Relaxed surfaces of HCo6 (P-3m1)

Miller indices refer to the conventional cell with roughly a = 2.5 Å, c = 12.2 Å. A slab's termination, or an adsorbate's site, needn't be the most stable one. Unless it was free, the lattice is the bulk crystal's, which may come from another functional.

A (01-12) slab (60 Co and 10 H atoms), relaxed in r2SCAN with the first 24 atoms held:
70
Lattice="2.5021 0 0 0 26.3711 0 0 0 23.6043" pbc="T T F"
Co 0 4.438 10.404
Co 0 17.624 10.404
Co 1.251 10.884 10.455
Co 1.251 24.069 10.455
Co 0 6.824 11.103
Co 0 20.009 11.103
Co 1.251 0.074 11.158
Co 1.251 13.26 11.158
H 0 1.424 11.452
H 0 14.61 11.452
Co 1.251 2.775 11.747
Co 1.251 15.96 11.747
Co 0 9.21 11.802
Co 0 22.396 11.802
Co 1.251 5.151 12.45
Co 0 11.596 12.501
Co 1.251 18.336 12.45
Co 0 24.781 12.501
Co 1.251 7.536 13.149
Co 1.251 20.722 13.149
Co 0 0.786 13.204
Co 0 13.972 13.204
H 1.251 2.137 13.499
H 1.251 15.322 13.499
H 0 0.111 6.889
H 0 13.296 6.889
Co 0 5.401 7.189
Co 1.251 11.903 7.154
Co 0 18.586 7.189
Co 1.251 25.089 7.154
Co 1.251 1.287 7.644
Co 1.251 14.472 7.644
Co 0 7.791 7.812
Co 0 20.976 7.812
Co 1.251 3.689 8.355
Co 0 10.187 8.388
Co 1.251 16.875 8.355
Co 0 23.372 8.388
Co 1.251 6.129 9.086
Co 0 12.547 9.132
Co 1.251 19.315 9.086
Co 0 25.733 9.132
H 1.251 0.683 9.424
H 1.251 13.868 9.424
Co 0 2.041 9.68
Co 0 15.226 9.68
Co 1.251 8.52 9.777
Co 1.251 21.706 9.777
Co 0 3.471 13.807
Co 1.251 9.92 13.822
Co 0 16.657 13.807
Co 1.251 23.106 13.822
Co 0 5.828 14.475
Co 1.251 12.314 14.518
Co 0 19.014 14.475
Co 1.251 25.499 14.518
Co 0 8.265 15.189
Co 0 21.45 15.189
Co 1.251 1.561 15.317
Co 1.251 14.746 15.317
Co 1.251 4.176 15.834
Co 0 10.632 15.795
Co 1.251 17.361 15.834
Co 0 23.818 15.795
H 0 2.786 15.939
H 0 15.972 15.939
Co 1.251 6.573 16.361
Co 0 13 16.419
Co 1.251 19.759 16.361
Co 0 26.185 16.419
